Relaxed crystal structures

PbFe2(AsO4)2(OH)2 (C2/m), relaxed in r2SCAN:
{"group": "C2/m", "cell": {"a": 9.115, "b": 6.215, "c": 7.618, "beta": 114.24}, "sites": [["Pb", "2a", 0, 0, 0], ["Fe", "4f", 0.25, 0.25, 0.5], ["H", "4i", 0.217, 0, 0.7382], ["As", "4i", 0.4193, 0, 0.2151], ["O", "4i", 0.1783, 0, 0.5974], ["O", "4i", 0.2829, 0, 0.9894], ["O", "4i", 0.3119, 0, 0.3582], ["O", "8j", 0.0359, 0.2758, 0.2693]]}

FeCr3O4(OH)4 (Cm), relaxed in r2SCAN:
{"group": "Cm", "cell": {"a": 8.743, "b": 5.948, "c": 4.889, "beta": 89.65}, "sites": [["Fe", "2a", 0.11, 0, 0], ["Cr", "2a", 0.1251, 0.5, 0.0052], ["Cr", "4b", 0.8913, 0.2513, 0.5059], ["O", "2a", 0.258, 0, 0.3634], ["O", "2a", 0.2542, 0.5, 0.3567], ["O", "4b", 0.7628, 0.2479, 0.8557], ["O", "2a", 0.0087, 0, 0.649], ["O", "2a", 0.0133, 0.5, 0.6576], ["O", "4b", 1.0043, 0.2551, 0.162], ["H", "2a", 0.1637, 0, 0.4827], ["H", "2a", 0.1606, 0.5, 0.4829], ["H", "4b", 0.8519, 0.2549, 0.9845]]}

FeGe3O7(OH) (Pm), relaxed in r2SCAN:
{"group": "Pm", "cell": {"a": 9.18, "b": 2.882, "c": 4.439, "beta": 88.82}, "sites": [["Fe", "1b", 0.003, 0.5, 0.515], ["Ge", "1a", 0.2514, 0, -0.0039], ["Ge", "1a", 0.73, 0, -0.0312], ["Ge", "1b", 0.491, 0.5, 0.4834], ["O", "1a", 0.9033, 0, 0.23], ["O", "1a", 0.0858, 0, 0.7352], ["O", "1b", 0.1633, 0.5, 0.2026], ["O", "1b", 0.8201, 0.5, 0.7651], ["O", "1b", 0.3399, 0.5, 0.785], ["O", "1b", 0.645, 0.5, 0.1843], ["O", "1a", 0.4033, 0, 0.2848], ["O", "1a", 0.5801, 0, 0.6817], ["H", "1a", 0.9746, 0, 0.0603]]}

Mn3FeO7(OH) (Pm), relaxed in r2SCAN:
{"group": "Pm", "cell": {"a": 9.121, "b": 2.88, "c": 4.376, "beta": 88.99}, "sites": [["Fe", "1b", 0.003, 0.5, 0.512], ["Mn", "1a", 0.2525, 0, 0.9982], ["Mn", "1a", 0.7322, 0, 0.9727], ["Mn", "1b", 0.4932, 0.5, 0.4878], ["O", "1a", 0.9089, 0, 0.2318], ["O", "1a", 0.0872, 0, 0.7463], ["O", "1b", 0.1672, 0.5, 0.2131], ["O", "1b", 0.8221, 0.5, 0.7652], ["O", "1b", 0.3401, 0.5, 0.7832], ["O", "1b", 0.6494, 0.5, 0.1938], ["O", "1a", 0.4071, 0, 0.2837], ["O", "1a", 0.5818, 0, 0.6931], ["H", "1a", 0.9795, 0, 0.0553]]}

Co3FeO4(OH)4 (Cm), relaxed in r2SCAN:
{"group": "Cm", "cell": {"a": 8.467, "b": 5.764, "c": 4.74, "beta": 89.75}, "sites": [["Fe", "2a", 0.113, 0, 0], ["Co", "2a", 0.1272, 0.5, 0.0061], ["Co", "4b", 0.8867, 0.252, 0.506], ["O", "2a", 0.2594, 0, 0.3661], ["O", "2a", 0.255, 0.5, 0.3545], ["O", "4b", 0.7625, 0.2438, 0.852], ["O", "2a", 0.0071, 0, 0.6408], ["O", "2a", 0.0113, 0.5, 0.6555], ["O", "4b", 1.0026, 0.2593, 0.1625], ["H", "2a", 0.1585, 0, 0.4871], ["H", "2a", 0.1557, 0.5, 0.4852], ["H", "4b", 0.8568, 0.2514, 0.9858]]}

Mn3FeO7(OH) (Cm), relaxed in r2SCAN:
{"group": "Cm", "cell": {"a": 8.602, "b": 5.783, "c": 4.625, "beta": 88.17}, "sites": [["Fe", "2a", 0.996, 0, 0.992], ["Mn", "2a", 0.0032, 0.5, 0.0019], ["Mn", "4b", 0.2553, 0.2542, 0.5056], ["O", "2a", 0.1331, 0, 0.3565], ["O", "2a", 0.868, 0, 0.6481], ["O", "2a", 0.1485, 0.5, 0.322], ["O", "2a", 0.8585, 0.5, 0.6846], ["O", "4b", 0.8906, 0.2615, 0.1841], ["O", "4b", 0.1143, 0.2598, 0.8207], ["H", "2a", 0.0349, 0, 0.4796]]}

CoMn2FeO6(OH)2 (Pm), relaxed in r2SCAN:
{"group": "Pm", "cell": {"a": 9.342, "b": 2.865, "c": 4.309, "beta": 88.31}, "sites": [["Fe", "1b", 0.005, 0.5, 0.52], ["Mn", "1a", 0.2505, 0, -0.0021], ["Mn", "1a", 0.7405, 0, 0.9927], ["Co", "1b", 0.5043, 0.5, 0.5131], ["O", "1a", 0.9174, 0, 0.2419], ["O", "1a", 0.0885, 0, 0.7608], ["O", "1b", 0.1735, 0.5, 0.2291], ["O", "1b", 0.8261, 0.5, 0.7735], ["O", "1b", 0.3374, 0.5, 0.7765], ["O", "1b", 0.6648, 0.5, 0.2328], ["O", "1a", 0.4263, 0, 0.265], ["O", "1a", 0.5763, 0, 0.7476], ["H", "1a", 0.9858, 0, 0.0581], ["H", "1a", 0.4896, 0, 0.0709]]}

Mn2FeGeO7(OH) (Pm), relaxed in r2SCAN:
{"group": "Pm", "cell": {"a": 9.136, "b": 2.885, "c": 4.391, "beta": 89.07}, "sites": [["Fe", "1b", 0.003, 0.5, 0.512], ["Mn", "1a", 0.2511, 0, 0.9983], ["Mn", "1a", 0.733, 0, 0.9719], ["Ge", "1b", 0.4922, 0.5, 0.4865], ["O", "1a", 0.9086, 0, 0.2317], ["O", "1a", 0.0868, 0, 0.7457], ["O", "1b", 0.1663, 0.5, 0.2125], ["O", "1b", 0.8221, 0.5, 0.7654], ["O", "1b", 0.3399, 0.5, 0.7847], ["O", "1b", 0.6492, 0.5, 0.1925], ["O", "1a", 0.4062, 0, 0.2854], ["O", "1a", 0.5822, 0, 0.6893], ["H", "1a", 0.9792, 0, 0.0566]]}
